Relaxed surfaces of Sr8O7 (P4/mmm)

Miller indices refer to the conventional cell with roughly a = 5.2 Å, c = 10.4 Å. A slab's termination, or an adsorbate's site, needn't be the most stable one. Unless it was free, the lattice is the bulk crystal's, which may come from another functional.

A (001) slab with Sr6O6 beyond the crystal's formula (O13Sr14), relaxed in r2SCAN+rVV10:
27
Lattice="5.1783 0 0 0 5.1783 0 0 0 30.9842" pbc="T T F"
Sr 0 0 7.712
Sr 2.589 2.589 7.728
O 2.589 0 7.847
O 0 2.589 7.847
O 0 0 10.279
Sr 2.589 0 10.281
Sr 0 2.589 10.281
O 2.589 2.589 10.301
Sr 0 0 12.765
O 2.589 0 12.918
O 0 2.589 12.918
Sr 2.589 2.589 12.892
Sr 2.589 0 15.492
Sr 0 2.589 15.492
O 2.589 2.589 15.492
O 2.589 0 18.066
O 0 2.589 18.066
Sr 2.589 2.589 18.092
Sr 0 0 18.22
O 0 0 20.705
Sr 2.589 0 20.703
Sr 0 2.589 20.703
O 2.589 2.589 20.683
O 2.589 0 23.137
O 0 2.589 23.137
Sr 0 0 23.272
Sr 2.589 2.589 23.256

A (001) slab with Sr4O3 beyond the crystal's formula (O24Sr28), relaxed in r2SCAN+rVV10:
52
Lattice="7.3232 0 0 0 7.3232 0 0 0 30.9842" pbc="T T F"
Sr 0.061 0.061 7.667
Sr 3.601 0.06 7.685
Sr 0.06 3.601 7.685
Sr 3.6 3.6 7.667
O 1.831 1.831 7.835
O 5.492 1.831 7.85
O 1.831 5.492 7.85
Sr 1.831 1.831 10.314
Sr 5.492 1.831 10.273
O 3.666 3.666 10.254
O 7.32 3.665 10.277
Sr 1.831 5.492 10.273
O 3.665 7.32 10.277
O 7.319 7.319 10.254
Sr 5.492 5.492 10.355
Sr 0.006 0.006 12.782
Sr 3.656 3.656 12.782
Sr 3.66 0.002 12.905
O 1.831 1.831 12.894
O 5.492 1.831 12.901
Sr 0.002 3.66 12.905
O 1.831 5.492 12.901
O 5.492 5.492 12.87
O 3.662 0 15.492
Sr 1.831 1.831 15.493
Sr 5.492 1.831 15.492
O 0 3.662 15.492
Sr 1.831 5.492 15.492
Sr 5.492 5.492 15.491
O 1.831 1.831 18.114
O 5.492 1.831 18.083
Sr 7.322 3.663 18.079
O 1.831 5.492 18.083
O 5.492 5.492 18.09
Sr 3.663 7.322 18.079
Sr 3.668 3.668 18.203
Sr 7.317 7.317 18.203
Sr 1.831 1.831 20.63
O 0.004 0.004 20.73
O 3.659 0.003 20.707
Sr 5.492 1.831 20.711
O 0.003 3.659 20.707
O 3.658 3.658 20.73
Sr 1.831 5.492 20.711
Sr 5.492 5.492 20.67
O 5.492 1.831 23.134
O 1.831 5.492 23.134
O 5.492 5.492 23.15
Sr 3.723 3.723 23.317
Sr 7.263 3.722 23.299
Sr 3.722 7.263 23.299
Sr 7.262 7.262 23.317

A (001) slab with Sr2O beyond the crystal's formula (O8Sr10), relaxed in r2SCAN+rVV10:
18
Lattice="5.1783 0 0 0 5.1783 0 0 0 25.78" pbc="T T F"
Sr 2.589 0 7.686
Sr 0 2.589 7.686
O 2.589 2.589 7.873
O 2.589 0 10.288
O 0 2.589 10.288
Sr 2.589 2.589 10.299
Sr 0 0 10.386
O 0 0 12.89
Sr 2.589 0 12.89
Sr 0 2.589 12.89
O 2.589 2.589 12.89
Sr 0 0 15.394
O 2.589 0 15.492
O 0 2.589 15.492
Sr 2.589 2.589 15.481
O 2.589 2.589 17.907
Sr 2.589 0 18.094
Sr 0 2.589 18.094

A (001) slab with Sr12O6 beyond the crystal's formula (O20Sr28), relaxed in r2SCAN+rVV10:
48
Lattice="7.3232 0 0 0 7.3232 0 0 0 31.1585" pbc="T T F"
Sr 0.324 0 7.036
Sr 3.338 3.662 7.036
Sr 3.619 0 7.792
O 1.831 1.831 7.81
Sr 0.043 3.662 7.792
O 1.831 5.492 7.81
Sr 1.831 1.831 10.321
Sr 1.831 5.492 10.321
O 3.655 0 10.355
Sr 5.492 1.831 10.428
O 0.006 3.662 10.355
Sr 5.492 5.492 10.428
Sr 3.645 0 12.972
O 1.831 1.831 13.011
O 5.492 1.831 12.988
Sr 0.017 3.662 12.972
O 1.831 5.492 13.011
O 5.492 5.492 12.988
Sr 0.016 0 13.092
Sr 3.645 3.662 13.092
O 0 0 15.579
O 3.662 0 15.579
Sr 1.831 1.831 15.588
Sr 5.492 1.831 15.57
O 0 3.662 15.579
O 3.662 3.662 15.579
Sr 1.831 5.492 15.588
Sr 5.492 5.492 15.57
Sr 7.307 0 18.067
O 5.492 1.831 18.147
Sr 3.678 3.662 18.067
O 5.492 5.492 18.147
Sr 3.678 0 18.187
O 1.831 1.831 18.17
Sr 7.306 3.662 18.187
O 1.831 5.492 18.17
Sr 1.831 1.831 20.731
Sr 1.831 5.492 20.731
O 3.668 0 20.803
Sr 5.492 1.831 20.837
O 7.317 3.662 20.803
Sr 5.492 5.492 20.837
O 5.492 1.831 23.348
O 5.492 5.492 23.348
Sr 3.704 0 23.366
Sr 7.281 3.662 23.366
Sr 6.999 0 24.123
Sr 3.986 3.662 24.123

A (001) slab with Sr4O beyond the crystal's formula (O22Sr28), relaxed in r2SCAN+rVV10:
50
Lattice="7.3232 0 0 0 7.3232 0 0 0 31.1585" pbc="T T F"
Sr 0.099 0.099 7.346
Sr 3.563 3.563 7.346
Sr 3.632 0.03 7.772
O 5.492 1.831 7.844
Sr 0.03 3.632 7.772
O 1.831 5.492 7.844
O 1.831 1.831 7.858
Sr 5.492 1.831 10.289
Sr 1.831 5.492 10.289
O 3.658 0.003 10.363
Sr 1.831 1.831 10.358
O 0.003 3.658 10.363
Sr 5.492 5.492 10.503
Sr 3.648 0.014 12.965
O 1.831 1.831 13.017
O 5.492 1.831 13.016
Sr 0.014 3.648 12.965
O 1.831 5.492 13.016
O 5.492 5.492 13.001
Sr 0.008 0.008 13.086
Sr 3.653 3.653 13.086
O 0 0 15.579
O 3.662 0 15.579
Sr 1.831 1.831 15.589
Sr 5.492 1.831 15.579
O 0 3.662 15.579
O 3.662 3.662 15.579
Sr 1.831 5.492 15.579
Sr 5.492 5.492 15.569
O 5.492 1.831 18.143
Sr 3.67 3.67 18.073
O 1.831 5.492 18.143
O 5.492 5.492 18.142
Sr 7.315 7.315 18.073
O 1.831 1.831 18.158
Sr 7.309 3.675 18.193
Sr 3.675 7.309 18.193
Sr 1.831 1.831 20.656
O 7.32 3.665 20.795
Sr 5.492 5.492 20.801
O 3.665 7.32 20.795
Sr 5.492 1.831 20.869
Sr 1.831 5.492 20.869
O 5.492 1.831 23.315
O 1.831 5.492 23.315
O 5.492 5.492 23.3
Sr 7.293 3.692 23.386
Sr 3.692 7.293 23.386
Sr 3.76 3.76 23.813
Sr 7.225 7.225 23.813
